Relaxed surfaces of La3Al2Sn2 (Immm)

Miller indices refer to the conventional cell with roughly a = 4.4 Å, b = 4.6 Å, c = 19.9 Å. A slab's termination, or an adsorbate's site, needn't be the most stable one. Unless it was free, the lattice is the bulk crystal's, which may come from another functional.

A (001) slab (4 Al, 6 La and 4 Sn atoms, net moment 0.8 μB), relaxed in RPBE:
14
Lattice="4.466 0 0 0 4.6839 0 0 0 33.1171" pbc="T T F"
La 2.233 0 7.981
Sn 0 2.342 8.612
Al 2.233 2.342 10.265
La 0 0 11.5
Al 2.233 2.342 12.812
Sn 0 2.342 14.42
La 2.233 0 15.234
La 0 2.342 17.883
Sn 2.233 0 18.697
Al 0 0 20.305
La 2.233 2.342 21.617
Al 0 0 22.852
Sn 2.233 0 24.505
La 0 2.342 25.136

A (001) slab with O added as an adsorbate (8 Al, 12 La, 1 O and 8 Sn atoms, net moment 1.9 μB), relaxed in RPBE with the first 22 atoms held:
29
Lattice="4.466 4.6839 0 -4.466 4.6839 0 0 0 33.1171" pbc="T T F"
La -2.233 4.684 6.731
La 2.233 4.684 6.731
Sn 0 2.342 7.362
Sn 0 7.026 7.362
Al -2.233 2.342 9.015
Al 2.233 2.342 9.015
La 0 0 10.25
La 0 4.684 10.25
Al -2.233 2.342 11.562
Al 2.233 2.342 11.562
Sn 0 2.342 13.17
Sn 0 7.026 13.17
La -2.233 4.684 13.984
La 2.233 4.684 13.984
La 0 2.342 16.633
La 0 7.026 16.633
Sn -2.233 4.684 17.447
Sn 2.233 4.684 17.447
Al 0 0 19.055
Al 0 4.684 19.055
La -2.233 2.342 20.367
La 2.233 2.342 20.367
Al 0.003 0.002 21.619
Al -0.003 4.686 21.619
Sn 2.233 4.443 23.158
Sn -2.233 4.942 23.165
La -0.392 2.349 24.291
La 0.391 7.033 24.292
O -2.233 2.348 25.413

A (001) slab (8 Al, 12 La and 8 Sn atoms, net moment 1.6 μB), relaxed in RPBE with the first 22 atoms held:
28
Lattice="4.466 4.6839 0 -4.466 4.6839 0 0 0 33.1171" pbc="T T F"
La -2.233 4.684 6.731
La 2.233 4.684 6.731
Sn 0 2.342 7.362
Sn 0 7.026 7.362
Al -2.233 2.342 9.015
Al 2.233 2.342 9.015
La 0 0 10.25
La 0 4.684 10.25
Al -2.233 2.342 11.562
Al 2.233 2.342 11.562
Sn 0 2.342 13.17
Sn 0 7.026 13.17
La -2.233 4.684 13.984
La 2.233 4.684 13.984
La 0 2.342 16.633
La 0 7.026 16.633
Sn -2.233 4.684 17.447
Sn 2.233 4.684 17.447
Al 0 0 19.055
Al 0 4.684 19.055
La -2.233 2.342 20.367
La 2.233 2.342 20.367
Al 0 0.003 21.601
Al 0 4.686 21.601
Sn -2.233 4.685 23.254
Sn 2.233 4.686 23.255
La 0 2.344 23.877
La -0.001 7.028 23.878
